Relaxed point defects in YN (Fm-3m)

Each is one defect in a periodic cell, named by the atoms that it adds and removes. Nearby atoms may have rearranged, and its site needn't be the most stable one. Unless it was free, the lattice is the bulk crystal's, which may come from another functional.

One N vacancy (N26Y27, charge +3), relaxed in r2SCAN:
53
Lattice="-7.3437 0 7.3437 0 7.3437 7.3437 -7.3437 7.3437 0" pbc="T T T"
N -2.436 2.448 2.432
Y -0.173 2.447 2.445
N -4.894 4.904 2.443
Y -4.895 7.168 2.442
N -7.311 7.375 2.443
N -4.903 2.449 4.901
N -7.338 4.89 4.883
Y -4.894 4.906 4.9
N -2.459 4.886 4.878
Y -7.339 7.345 4.888
N -9.803 7.352 4.876
N -4.897 7.377 4.859
Y -9.777 9.79 4.904
N -7.319 9.792 4.866
Y -4.895 9.793 5.064
Y -4.895 2.446 7.164
Y -7.342 0.002 7.339
N -9.796 4.889 7.343
Y -7.341 4.892 7.34
Y -2.449 4.895 7.342
Y -9.793 7.346 7.342
Y -4.896 7.332 7.329
N -7.331 7.352 7.347
N -2.453 7.35 7.342
Y -7.357 9.791 7.326
N -4.886 9.789 7.327
N -7.331 12.229 7.348
N -7.31 2.447 7.369
N -4.892 4.861 7.37
N -12.236 7.374 7.37
N -9.813 9.792 7.359
Y -9.781 4.905 9.789
N -7.31 4.861 9.787
Y -4.895 5.073 9.786
Y -7.353 7.333 9.785
N -4.896 7.336 9.785
N -9.825 7.377 9.782
Y -9.615 9.791 9.786
N -7.352 9.79 9.793
Y -4.894 9.792 9.786
N -9.823 12.206 9.783
Y -7.352 12.249 9.786
Y -9.781 14.676 9.788
Y -7.34 4.895 12.231
Y -9.791 7.345 12.233
N -7.337 7.35 12.226
N -9.824 9.791 12.198
Y -7.353 9.792 12.246
N -12.241 12.208 12.203
Y -9.792 12.236 12.235
Y -12.237 14.676 12.244
Y -9.781 9.792 14.672
Y -12.239 12.249 14.671

One N vacancy (N26Y27, charge +1), relaxed in r2SCAN:
53
Lattice="-7.3437 0 7.3437 0 7.3437 7.3437 -7.3437 7.3437 0" pbc="T T T"
Y -4.894 2.449 2.444
N -2.438 2.447 2.446
Y -0.082 2.45 2.431
N -4.896 4.906 2.441
Y -9.784 7.338 2.445
Y -4.891 7.257 2.445
N -7.336 7.351 2.438
Y -7.347 2.447 4.899
N -4.889 2.447 4.899
Y -9.79 4.902 4.891
N -7.34 4.89 4.886
Y -4.893 4.9 4.896
N -2.453 4.895 4.884
Y -12.236 7.338 4.896
N -9.795 7.343 4.884
Y -2.442 7.333 4.895
Y -7.339 7.354 4.886
N -4.892 7.352 4.882
Y -9.785 9.79 4.897
N -7.341 9.791 4.883
Y -4.878 9.789 4.974
N -7.335 2.449 7.344
Y -4.908 2.449 7.256
N -9.793 4.889 7.339
Y -7.346 4.905 7.336
N -4.898 4.887 7.347
N -12.24 7.35 7.345
N -7.338 7.344 7.34
Y -4.896 7.339 7.332
N -2.451 7.349 7.338
Y -9.794 7.354 7.342
N -9.796 9.791 7.338
Y -7.346 9.792 7.335
N -4.903 9.792 7.33
Y -9.792 12.228 7.345
N -7.34 12.239 7.339
Y -7.342 14.68 7.34
Y -9.785 4.899 9.789
N -7.335 4.887 9.781
Y -4.899 4.985 9.783
Y -7.348 7.339 9.785
N -4.894 7.335 9.787
N -9.8 7.351 9.787
Y -9.704 9.787 9.802
N -7.352 9.792 9.776
N -9.799 12.231 9.786
Y -7.348 12.243 9.785
N -7.341 7.35 12.229
N -9.801 9.79 12.221
Y -14.681 12.229 12.232
N -12.237 12.232 12.227
Y -9.784 9.791 14.677
Y -12.24 12.244 14.676

One interstitial N atom (N28Y27, charge +1, atomic moments summing to 1.6 μB), loosely relaxed in r2SCAN:
55
Lattice="-7.3437 0 7.3437 0 7.3437 7.3437 -7.3437 7.3437 0" pbc="T T T"
Y -4.866 4.871 0.176
N -2.43 2.425 2.43
N -7.313 7.326 2.434
N -4.868 4.871 2.462
N -4.871 2.375 4.875
Y -9.557 4.873 4.88
N -7.277 4.87 4.88
Y -4.873 4.871 4.874
N -2.469 4.872 4.869
Y -0.189 4.87 4.867
N -9.761 7.314 4.878
Y -7.307 7.351 4.876
N -4.876 7.366 4.873
Y -9.783 9.735 4.874
N -7.328 9.772 4.868
N -7.318 2.427 7.319
N -9.777 4.87 7.313
Y -7.32 4.872 7.324
N -4.878 4.871 7.286
N -12.21 7.313 7.329
Y -9.763 7.321 7.325
N -7.317 7.318 7.322
N -2.431 7.325 7.315
Y -4.872 7.351 7.306
Y -12.218 9.735 7.309
N -9.777 9.759 7.316
Y -7.327 9.785 7.323
N -4.868 9.775 7.33
Y -9.764 12.214 7.331
Y -7.323 14.647 7.326
N -7.37 12.216 7.369
Y -4.879 4.871 9.573
N -9.719 12.215 9.723
Y -9.77 4.871 9.767
N -7.313 4.871 9.779
N -9.771 7.317 9.771
Y -7.325 7.323 9.767
N -4.878 7.311 9.762
Y -12.216 7.351 9.783
Y -4.874 9.735 9.785
Y -14.672 9.764 9.763
N -12.223 9.773 9.764
Y -9.767 9.784 9.768
N -7.314 9.76 9.775
Y -7.326 12.216 9.761
Y -9.764 14.645 9.766
N -11.753 12.207 11.779
N -7.334 7.313 12.214
Y -9.788 7.353 12.216
Y -7.302 9.733 12.216
Y -12.215 9.752 12.219
N -9.756 9.773 12.224
Y -12.219 14.676 12.217
N -12.681 12.222 12.658
Y -9.764 9.762 14.671

One interstitial N atom (N28Y27, charge +3), loosely relaxed in r2SCAN:
55
Lattice="-7.3437 0 7.3437 0 7.3437 7.3437 -7.3437 7.3437 0" pbc="T T T"
Y -4.87 4.872 0.201
N -2.435 2.432 2.438
N -7.305 7.33 2.439
N -4.883 4.869 2.464
Y -4.873 0.064 4.872
N -4.873 2.398 4.875
Y -9.555 4.872 4.873
N -7.288 4.871 4.862
Y -4.872 4.873 4.873
N -2.457 4.872 4.883
Y -0.191 4.871 4.876
N -9.78 7.3 4.873
N -4.875 7.344 4.874
Y -7.313 7.351 4.876
Y -9.775 9.736 4.88
Y -4.872 9.677 4.872
N -7.314 9.789 4.869
N -7.314 2.433 7.311
N -9.782 4.871 7.313
Y -7.337 4.873 7.334
N -4.859 4.873 7.283
N -12.214 7.304 7.321
Y -9.76 7.322 7.331
N -7.315 7.311 7.315
Y -4.874 7.349 7.306
N -2.439 7.329 7.309
Y -12.216 9.738 7.309
N -9.782 9.759 7.311
Y -7.331 9.778 7.328
N -4.87 9.785 7.32
Y -9.748 12.215 7.34
Y -7.331 14.653 7.332
N -7.359 12.217 7.36
Y -4.877 4.868 9.547
N -9.727 12.213 9.73
Y -9.75 4.87 9.757
N -7.306 4.872 9.779
Y -12.217 7.348 9.784
N -9.774 7.307 9.779
Y -7.33 7.322 9.763
N -4.872 7.3 9.774
Y -4.878 9.736 9.783
Y -14.679 9.766 9.761
N -12.22 9.781 9.775
Y -9.762 9.776 9.764
N -7.307 9.758 9.778
Y -7.343 12.216 9.755
Y -9.759 14.649 9.76
N -11.805 12.203 11.783
Y -9.782 7.347 12.219
N -7.317 7.3 12.217
Y -7.31 9.739 12.214
N -9.778 9.786 12.221
N -12.628 12.221 12.653
Y -9.76 9.764 14.678

One interstitial N atom (N28Y27, charge -1), loosely relaxed in r2SCAN:
55
Lattice="-7.3437 0 7.3437 0 7.3437 7.3437 -7.3437 7.3437 0" pbc="T T T"
Y -7.337 7.332 0.01
N -2.406 2.45 2.447
N -4.896 4.775 2.439
N -7.385 7.265 2.447
Y -9.755 7.374 2.447
Y -4.901 7.089 2.456
Y -7.344 2.445 4.898
N -4.895 2.451 4.941
N -7.357 4.878 4.91
Y -4.896 4.872 4.936
N -2.436 4.878 4.912
Y -7.332 7.328 4.882
N -4.893 7.267 4.937
Y -2.457 7.33 4.885
Y -12.24 7.37 4.936
N -9.779 7.36 4.906
Y -9.786 9.792 4.899
N -7.32 9.792 4.873
Y -9.788 2.446 7.341
N -9.78 4.879 7.335
N -4.9 4.976 7.302
N -12.241 7.273 7.31
N -7.358 7.359 7.329
Y -4.899 7.372 7.303
N -2.438 7.357 7.329
Y -7.347 9.789 7.34
N -4.895 9.793 7.299
N -7.357 12.221 7.333
N -7.32 2.445 7.365
Y -7.337 4.907 7.353
Y -2.461 4.907 7.359
Y -9.805 7.326 7.352
Y -12.242 9.788 7.419
N -9.815 9.787 7.366
Y -9.751 4.869 9.796
N -7.38 4.971 9.79
Y -4.891 5.148 9.784
N -9.755 7.269 9.793
Y -7.383 7.373 9.79
N -4.893 7.461 9.799
N -12.236 9.127 9.807
Y -14.621 9.783 9.788
Y -9.861 9.8 9.794
N -7.391 9.793 9.791
Y -4.898 9.789 9.793
N -12.246 10.456 9.776
Y -7.378 12.213 9.793
N -9.75 12.318 9.795
Y -7.333 4.909 12.231
Y -12.235 9.799 12.165
N -9.813 9.792 12.216
Y -9.802 12.249 12.234
N -7.358 7.356 12.251
N -12.241 12.313 12.274
Y -12.241 12.218 14.647

One interstitial N atom (N28Y27, charge -3), loosely relaxed in r2SCAN:
55
Lattice="-7.3437 0 7.3437 0 7.3437 7.3437 -7.3437 7.3437 0" pbc="T T T"
Y -2.448 4.891 2.447
Y -4.906 7.339 2.436
Y -4.888 2.442 2.455
N -2.462 2.452 2.462
N -4.884 4.877 2.462
N -7.342 7.343 2.457
Y -2.457 2.445 4.887
N -4.88 2.452 4.883
Y -9.789 4.901 4.897
N -7.321 4.903 4.906
Y -4.895 4.891 4.899
N -2.458 4.879 4.885
Y -7.337 7.343 4.892
N -4.898 7.322 4.899
Y -2.434 7.342 4.91
N -9.779 7.356 4.907
N -7.355 9.785 4.897
Y -7.337 12.244 4.914
N -7.344 2.457 7.343
Y -7.342 4.886 7.344
N -4.904 4.902 7.324
N -12.229 7.343 7.345
N -7.346 7.347 7.345
Y -4.891 7.341 7.337
N -2.461 7.344 7.344
N -9.791 9.786 7.335
Y -7.343 9.798 7.345
Y -9.772 12.242 7.349
N -7.343 12.218 7.345
Y -4.909 12.242 7.342
Y -7.344 14.676 7.345
N -9.781 4.901 7.364
Y -9.797 7.342 7.351
Y -12.251 9.77 7.355
N -4.896 9.783 7.354
N -12.435 9.577 9.594
N -9.58 12.433 9.582
N -7.365 4.902 9.781
Y -4.901 4.899 9.792
N -9.788 7.322 9.789
Y -7.349 7.342 9.799
N -4.907 7.354 9.777
Y -14.675 9.771 9.778
Y -9.808 9.807 9.81
N -7.333 9.783 9.788
Y -7.347 12.241 9.778
Y -9.772 14.672 9.778
N -11.024 11.088 11.017
N -7.344 7.346 12.228
Y -12.23 9.804 12.224
Y -7.353 9.774 12.253
Y -12.254 14.672 12.258
N -9.592 9.581 12.434
N -12.451 12.437 12.454
Y -9.776 9.772 14.678

One interstitial N atom (N28Y27, charge +2, atomic moments summing to 0.7 μB), relaxed in r2SCAN:
55
Lattice="-7.3437 0 7.3437 0 7.3437 7.3437 -7.3437 7.3437 0" pbc="T T T"
Y -4.879 4.871 0.19
N -2.432 2.432 2.433
N -7.311 7.327 2.436
N -4.881 4.871 2.461
Y -4.87 0.016 4.876
N -4.874 2.395 4.874
Y -9.551 4.871 4.87
N -7.282 4.871 4.864
Y -4.873 4.871 4.875
N -2.464 4.871 4.884
Y -0.194 4.871 4.879
N -9.76 7.307 4.878
N -4.872 7.346 4.875
Y -7.305 7.359 4.872
Y -9.784 9.727 4.876
Y -4.876 9.726 4.873
N -7.329 9.779 4.87
N -7.315 2.432 7.315
N -9.78 4.872 7.309
Y -7.331 4.872 7.335
N -4.864 4.872 7.287
N -12.213 7.307 7.329
Y -9.762 7.32 7.329
N -7.315 7.311 7.315
N -2.437 7.328 7.311
Y -4.873 7.358 7.308
Y -12.216 9.728 7.308
N -9.78 9.759 7.312
Y -7.331 9.777 7.333
N -4.869 9.781 7.328
Y -9.755 12.215 7.337
Y -7.332 14.654 7.331
N -7.364 12.216 7.365
Y -4.867 4.87 9.559
N -9.726 12.215 9.727
Y -9.759 4.871 9.757
N -7.309 4.871 9.783
N -9.776 7.31 9.777
Y -7.328 7.319 9.763
N -4.878 7.305 9.765
Y -12.219 7.359 9.784
Y -4.874 9.728 9.784
Y -14.672 9.766 9.764
N -12.221 9.779 9.764
Y -9.759 9.776 9.76
N -7.31 9.758 9.781
Y -7.334 12.214 9.755
Y -9.76 14.654 9.759
N -11.778 12.212 11.793
N -7.327 7.307 12.213
Y -9.783 7.358 12.219
Y -7.306 9.728 12.217
N -9.762 9.779 12.222
N -12.655 12.218 12.643
Y -9.763 9.767 14.671

N in place of one Y atom (N28Y26, charge +2), loosely relaxed in r2SCAN:
54
Lattice="-7.3437 0 7.3437 0 7.3437 7.3437 -7.3437 7.3437 0" pbc="T T T"
N -2.443 2.426 2.419
N -4.919 4.902 2.42
Y -7.358 4.898 2.569
Y -9.781 7.325 2.559
N -7.372 7.311 2.608
N -4.912 2.426 4.91
Y -2.458 2.434 4.879
N -7.354 4.907 4.878
Y -4.915 4.89 4.884
N -2.446 4.888 4.914
N -9.78 7.337 4.883
N -4.859 7.337 4.95
Y -7.334 7.355 4.882
N -7.348 9.827 4.939
Y -4.903 9.792 4.902
Y -5.016 2.333 7.331
Y -9.728 2.52 7.337
N -7.364 2.659 7.346
Y -2.616 4.721 7.316
N -9.809 4.877 7.339
Y -7.351 4.898 7.332
N -4.864 4.931 7.343
Y -12.175 4.969 7.342
Y -9.796 7.344 7.315
Y -5.01 7.345 7.328
N -7.297 7.388 7.336
Y -7.35 9.682 7.336
N -9.755 9.814 7.335
N -4.891 9.782 7.342
N -1.803 7.186 7.362
N -12.028 7.322 7.354
N -7.492 12.863 7.373
N -8.167 13.857 7.71
Y -7.352 2.413 9.719
Y -12.279 7.339 9.708
N -4.85 7.338 9.744
N -7.35 9.839 9.725
Y -9.803 4.894 9.773
N -7.353 4.905 9.795
Y -4.911 4.892 9.78
N -9.786 7.333 9.804
Y -7.336 7.357 9.789
N -12.261 9.773 9.767
Y -9.802 9.781 9.781
Y -4.903 9.785 9.763
N -9.811 12.226 9.779
N -7.362 7.323 12.029
Y -7.365 4.93 12.11
Y -9.765 7.332 12.104
Y -9.804 12.229 12.239
Y -4.965 7.336 12.283
Y -7.356 9.721 12.301
N -9.775 9.762 12.268
N -12.268 12.249 12.27

N in place of one Y atom (N28Y26, charge -2, atomic moments summing to 1.4 μB), loosely relaxed in r2SCAN:
54
Lattice="-7.3437 0 7.3437 0 7.3437 7.3437 -7.3437 7.3437 0" pbc="T T T"
N -2.422 2.426 2.439
Y -7.327 4.939 2.39
N -4.874 4.888 2.45
Y -9.725 7.334 2.494
N -7.315 7.336 2.664
N -4.873 2.434 4.906
Y -9.769 4.891 4.895
N -7.326 4.883 4.894
Y -4.895 4.894 4.896
N -2.423 4.899 4.916
N -9.773 7.334 4.889
Y -7.318 7.333 4.9
N -4.862 7.334 4.917
Y -9.768 9.78 4.896
N -7.324 9.785 4.894
Y -4.892 9.777 4.896
Y -9.727 2.496 7.339
N -7.315 2.639 7.348
N -9.77 4.869 7.345
Y -7.324 4.889 7.341
N -1.428 7.248 7.337
Y -9.781 7.335 7.328
Y -4.975 7.341 7.333
Y -12.292 9.725 7.336
N -9.77 9.795 7.345
Y -7.327 9.779 7.341
N -4.855 9.771 7.349
N -7.296 12.014 7.348
Y -9.731 12.181 7.339
N -4.856 4.892 7.351
N -12.037 7.334 7.368
N -7.315 7.329 7.358
N -2.722 7.356 7.354
Y -12.288 7.333 9.722
Y -14.673 9.735 9.743
Y -9.769 4.895 9.783
N -7.326 4.881 9.799
Y -4.892 4.892 9.777
N -9.774 7.335 9.821
Y -7.324 7.335 9.783
N -4.855 7.333 9.799
N -12.219 9.778 9.791
Y -9.771 9.775 9.781
N -7.328 9.788 9.799
Y -4.893 9.777 9.775
N -9.767 12.243 9.781
N -7.304 7.336 12.034
Y -9.723 7.335 12.184
N -12.219 12.234 12.249
Y -4.944 7.336 12.273
Y -7.326 9.728 12.283
N -9.761 9.768 12.258
Y -14.673 12.286 12.289
Y -12.289 12.289 14.682

N in place of one Y atom (N28Y26, charge -4), loosely relaxed in r2SCAN:
54
Lattice="-7.3437 0 7.3437 0 7.3437 7.3437 -7.3437 7.3437 0" pbc="T T T"
N -2.434 2.412 2.431
N -4.89 4.853 2.447
Y -4.964 7.31 2.374
N -7.325 7.24 2.654
N -4.913 2.401 4.912
Y -9.772 4.87 4.901
N -7.342 4.89 4.876
Y -4.904 4.879 4.899
N -2.445 4.853 4.89
N -9.796 7.319 4.878
Y -7.341 7.313 4.882
N -4.89 7.318 4.891
Y -9.777 9.749 4.894
Y -4.903 9.743 4.896
N -7.344 9.759 4.875
Y -7.338 12.255 4.926
Y -2.371 7.309 4.97
N -7.329 2.886 7.329
N -9.807 4.893 7.337
N -4.874 4.884 7.341
Y -7.331 4.977 7.333
N -2.654 7.233 7.331
N -12.034 7.259 7.342
Y -9.791 7.308 7.338
Y -4.886 7.317 7.337
N -7.342 7.367 7.344
Y -12.299 9.698 7.338
Y -2.374 9.717 7.342
N -9.814 9.758 7.337
Y -7.344 9.758 7.34
N -4.876 9.757 7.339
N -7.334 12.026 7.34
Y -9.756 12.253 7.339
Y -4.936 12.258 7.336
N -7.436 1.524 7.39
Y -7.347 2.359 9.697
Y -7.343 12.253 9.749
Y -9.718 14.649 9.711
Y -9.782 4.88 9.778
N -7.336 4.891 9.803
Y -4.907 4.871 9.77
N -9.788 7.312 9.791
Y -7.342 7.31 9.79
N -4.877 7.319 9.795
N -12.248 9.748 9.768
Y -9.781 9.738 9.783
N -7.339 9.757 9.81
Y -4.904 9.751 9.779
N -9.787 12.197 9.787
N -7.34 7.254 12.03
N -9.776 9.755 12.245
N -12.236 12.2 12.233
Y -7.343 9.694 12.317
Y -12.285 14.645 12.281

N in place of one Y atom (N28Y26, charge +1, atomic moments summing to 0.8 μB), loosely relaxed in r2SCAN:
54
Lattice="-7.3437 0 7.3437 0 7.3437 7.3437 -7.3437 7.3437 0" pbc="T T T"
N -2.435 2.42 2.416
N -4.923 4.913 2.417
Y -7.368 4.957 2.511
Y -9.727 7.318 2.496
N -7.306 7.381 2.701
N -4.911 2.429 4.909
Y -2.461 2.428 4.855
N -7.352 4.912 4.875
Y -4.926 4.892 4.866
N -2.475 4.866 4.872
N -9.777 7.339 4.882
Y -7.336 7.365 4.913
N -7.341 9.845 4.947
Y -4.898 9.801 4.909
N -4.841 7.344 4.971
Y -5.028 2.329 7.331
Y -9.721 2.515 7.336
N -7.358 2.653 7.348
Y -2.635 4.711 7.279
N -9.81 4.875 7.336
Y -7.352 4.904 7.334
N -4.886 4.936 7.335
Y -12.206 4.994 7.34
N -1.858 7.057 7.306
Y -9.795 7.352 7.317
N -7.283 7.41 7.348
Y -4.994 7.353 7.333
Y -7.356 9.739 7.34
N -9.749 9.798 7.334
N -4.887 9.79 7.346
N -7.569 12.692 7.298
N -12.039 7.331 7.364
N -8.214 13.722 7.814
Y -7.339 2.43 9.739
N -4.826 7.346 9.744
Y -12.265 7.357 9.735
N -7.344 9.857 9.735
Y -9.801 4.902 9.773
N -7.353 4.913 9.788
Y -4.906 4.899 9.78
N -9.778 7.338 9.806
Y -7.344 7.363 9.776
N -12.247 9.786 9.773
Y -9.798 9.79 9.784
Y -4.899 9.792 9.757
N -9.827 12.211 9.807
N -7.339 7.342 12.017
Y -7.369 4.945 12.146
Y -9.751 7.325 12.15
Y -9.8 12.241 12.232
Y -4.954 7.343 12.258
Y -7.354 9.736 12.279
N -9.771 9.759 12.275
N -12.27 12.255 12.269

N in place of one Y atom (N28Y26, charge -1, atomic moments summing to 0.7 μB), loosely relaxed in r2SCAN:
54
Lattice="-7.3437 0 7.3437 0 7.3437 7.3437 -7.3437 7.3437 0" pbc="T T T"
N -2.43 2.428 2.437
Y -7.334 4.932 2.408
N -4.88 4.895 2.439
Y -4.95 7.332 2.392
Y -7.337 9.738 2.411
Y -9.728 7.334 2.526
N -7.32 7.334 2.676
N -4.879 2.429 4.911
Y -9.77 4.898 4.892
N -7.332 4.883 4.899
Y -4.894 4.893 4.898
N -2.431 4.894 4.91
N -9.777 7.333 4.889
Y -7.312 7.333 4.905
N -4.854 7.334 4.921
Y -9.767 9.767 4.891
N -7.329 9.785 4.901
Y -4.89 9.78 4.895
Y -9.75 2.575 7.34
N -7.36 2.635 7.345
N -9.779 4.881 7.345
Y -7.32 4.895 7.344
N -4.84 4.908 7.348
Y -12.3 4.976 7.341
Y -9.781 7.335 7.331
Y -4.961 7.336 7.334
N -2.575 7.341 7.347
Y -12.303 9.695 7.337
N -9.779 9.782 7.345
Y -7.321 9.77 7.345
N -4.844 9.757 7.345
N -7.361 12.029 7.344
Y -9.754 12.088 7.341
N -12.038 7.331 7.363
N -7.294 7.333 7.353
N -1.345 7.296 7.356
Y -9.769 4.904 9.789
N -7.327 4.88 9.789
N -9.775 7.335 9.813
Y -7.317 7.334 9.78
N -4.849 7.332 9.786
N -12.227 9.769 9.779
Y -9.772 9.766 9.791
N -7.33 9.788 9.789
Y -4.892 9.776 9.778
Y -12.233 12.233 9.782
N -9.772 12.24 9.781
N -7.318 7.335 12.028
Y -9.725 7.333 12.15
Y -4.948 7.336 12.268
Y -7.331 9.732 12.276
N -9.77 9.772 12.254
N -12.226 12.241 12.257
Y -14.681 12.28 12.276

N in place of one Y atom (N28Y26, charge -3, atomic moments summing to 0.7 μB), loosely relaxed in r2SCAN:
54
Lattice="-7.3437 0 7.3437 0 7.3437 7.3437 -7.3437 7.3437 0" pbc="T T T"
N -2.414 2.429 2.433
Y -7.323 4.955 2.371
N -4.871 4.887 2.45
N -7.273 7.353 2.671
Y -7.321 2.384 4.941
N -4.864 2.436 4.902
Y -9.761 4.911 4.878
N -7.324 4.882 4.892
Y -4.892 4.899 4.9
N -2.427 4.889 4.911
N -9.762 7.33 4.892
Y -7.315 7.332 4.887
N -4.89 7.329 4.895
Y -9.762 9.761 4.881
N -7.321 9.79 4.896
Y -4.89 9.777 4.898
Y -9.739 2.492 7.337
N -7.314 2.634 7.348
N -9.772 4.867 7.345
Y -7.326 4.891 7.343
N -4.87 4.884 7.35
Y -12.283 4.955 7.338
N -1.505 7.142 7.335
Y -9.778 7.335 7.329
Y -4.98 7.35 7.338
N -2.823 7.389 7.337
Y -12.288 9.713 7.335
N -9.766 9.796 7.346
Y -7.329 9.777 7.341
N -4.867 9.785 7.349
N -7.273 12.005 7.35
Y -9.734 12.192 7.338
N -12.037 7.337 7.375
N -7.345 7.327 7.366
Y -14.669 9.731 9.744
Y -9.701 14.671 9.699
Y -9.761 4.912 9.8
N -7.328 4.884 9.802
Y -4.891 4.893 9.776
Y -12.27 7.336 9.751
N -9.771 7.338 9.829
Y -7.33 7.336 9.795
N -4.881 7.334 9.807
N -12.215 9.785 9.795
Y -9.766 9.761 9.797
N -7.328 9.794 9.8
Y -4.892 9.78 9.773
N -9.77 12.241 9.781
N -7.253 7.344 12.041
Y -4.924 7.338 12.24
N -12.213 12.233 12.248
Y -9.703 7.33 12.311
N -9.752 9.771 12.263
Y -14.668 12.301 12.307

Y in place of one N atom (N26Y28, charge +2, atomic moments summing to 3.2 μB), loosely relaxed in r2SCAN:
54
Lattice="-7.3437 0 7.3437 0 7.3437 7.3437 -7.3437 7.3437 0" pbc="T T T"
N -2.453 2.472 2.447
N -4.895 4.666 2.444
N -7.214 7.421 2.439
Y -0.23 2.525 2.462
Y -4.889 6.724 2.45
N -4.89 7.426 4.765
Y -7.361 2.454 4.906
N -4.892 2.472 4.884
Y -9.78 4.934 4.902
N -7.328 4.929 4.879
Y -4.894 4.866 4.939
N -2.466 4.933 4.872
N -9.807 7.375 4.874
Y -7.318 7.386 4.867
Y -9.769 9.797 4.911
N -7.371 9.826 4.919
Y -4.911 9.867 5.114
Y -4.874 2.525 7.104
Y -9.775 2.454 7.321
N -7.342 2.474 7.339
Y -7.35 4.934 7.332
N -4.894 4.944 7.291
Y -2.435 4.944 7.33
N -9.765 9.826 7.313
Y -7.363 9.797 7.32
N -4.893 9.814 7.345
Y -7.317 0.048 7.365
N -9.802 4.929 7.354
Y -4.896 7.339 7.35
Y -9.815 7.386 7.365
N -7.325 7.375 7.357
N -2.461 7.381 7.354
N -7.326 12.274 7.356
N -12.244 7.419 7.464
Y -9.742 4.866 9.788
N -7.389 4.942 9.788
Y -4.894 4.995 9.788
Y -7.33 7.34 9.786
N -4.894 7.346 9.788
Y -2.458 7.34 9.79
N -9.92 7.428 9.791
Y -12.26 9.164 9.758
N -7.337 9.814 9.789
Y -4.895 9.757 9.787
Y -9.568 9.867 9.773
Y -7.389 12.21 9.785
N -9.745 12.282 9.786
Y -7.352 4.944 12.246
Y -4.891 7.339 12.226
Y -9.813 7.392 12.213
N -7.328 7.381 12.221
N -9.772 9.822 12.254
N -12.238 12.284 12.282
Y -12.24 12.21 14.637

Y in place of one N atom (N26Y28, charge +4), loosely relaxed in r2SCAN:
54
Lattice="-7.3437 0 7.3437 0 7.3437 7.3437 -7.3437 7.3437 0" pbc="T T T"
Y -4.895 2.458 2.448
N -2.476 2.468 2.476
Y -7.342 4.905 2.464
N -4.868 4.864 2.475
Y -9.792 7.35 2.47
N -7.323 7.366 2.485
Y -0.298 2.688 2.67
Y -4.63 7.041 2.713
Y -7.343 2.474 4.897
N -4.866 2.47 4.868
Y -9.781 4.911 4.906
N -7.322 4.9 4.907
Y -4.895 4.918 4.923
N -2.447 4.909 4.897
N -4.859 7.337 4.931
Y -12.219 7.352 4.897
N -9.783 7.354 4.905
Y -7.334 7.358 4.919
Y -9.771 9.786 4.913
N -7.358 9.822 4.921
Y -4.866 9.822 4.985
Y -4.67 2.693 7.047
Y -0.218 7.15 7.127
Y -9.792 2.474 7.341
Y -12.224 4.906 7.345
Y -7.343 4.929 7.346
N -4.872 4.918 7.348
N -2.453 7.347 7.348
N -9.765 9.822 7.327
N -4.887 9.805 7.324
N -7.338 12.242 7.349
N -7.312 2.46 7.374
N -9.779 4.899 7.365
N -12.2 7.365 7.363
Y -9.766 7.358 7.354
N -7.326 7.358 7.359
Y -4.889 7.365 7.354
Y -7.331 9.798 7.356
Y -9.781 12.245 7.367
Y -13.384 8.604 8.644
Y -9.763 4.916 9.791
N -7.338 4.916 9.816
Y -4.877 4.992 9.809
N -9.756 7.336 9.83
N -4.876 7.322 9.812
Y -7.333 7.364 9.798
Y -9.701 9.821 9.817
N -7.363 9.804 9.799
N -9.79 12.236 9.797
N -7.341 7.348 12.235
N -9.797 9.794 12.233
N -12.234 12.237 12.24
Y -9.775 7.356 12.255
Y -14.662 12.245 12.25

Y in place of one N atom (N26Y28, charge +6), loosely relaxed in r2SCAN:
54
Lattice="-7.3437 0 7.3437 0 7.3437 7.3437 -7.3437 7.3437 0" pbc="T T T"
N -2.538 2.467 2.459
N -4.884 4.792 2.454
Y -7.343 4.908 2.457
Y -9.789 7.346 2.458
N -7.196 7.489 2.454
Y -0.44 2.665 2.65
Y -4.662 6.881 2.678
N -4.879 2.466 4.798
Y -7.338 2.476 4.885
Y -9.772 4.927 4.909
N -7.311 4.907 4.905
Y -4.893 4.927 4.93
N -2.456 4.908 4.881
Y -12.217 7.346 4.894
N -9.784 7.383 4.895
Y -7.318 7.373 4.916
N -4.868 7.369 4.895
Y -9.758 9.799 4.925
N -7.327 9.823 4.896
Y -4.868 9.823 5.074
Y -4.686 2.669 6.893
Y -0.122 7.239 7.223
Y -9.804 2.471 7.343
Y -12.223 4.903 7.34
Y -4.895 7.355 7.35
Y -7.347 9.8 7.342
N -4.863 9.812 7.314
N -9.774 4.903 7.37
Y -7.327 4.931 7.356
N -4.867 4.898 7.362
Y -9.767 7.367 7.36
N -7.312 7.372 7.37
N -2.424 7.366 7.36
N -9.788 9.817 7.355
Y -9.765 12.274 7.368
N -7.311 12.255 7.366
N -7.18 2.435 7.498
N -12.231 7.487 7.488
Y -13.143 8.862 8.884
Y -9.752 4.927 9.786
N -7.317 4.898 9.815
Y -4.87 5.083 9.811
N -4.875 7.324 9.81
N -9.79 7.372 9.811
Y -7.336 7.357 9.79
Y -9.608 9.824 9.811
N -7.366 9.816 9.823
Y -4.902 9.787 9.78
N -9.791 12.241 9.796
N -9.79 9.812 12.233
N -12.23 12.24 12.235
Y -9.759 7.383 12.262
N -7.318 7.371 12.261
Y -14.656 12.28 12.259
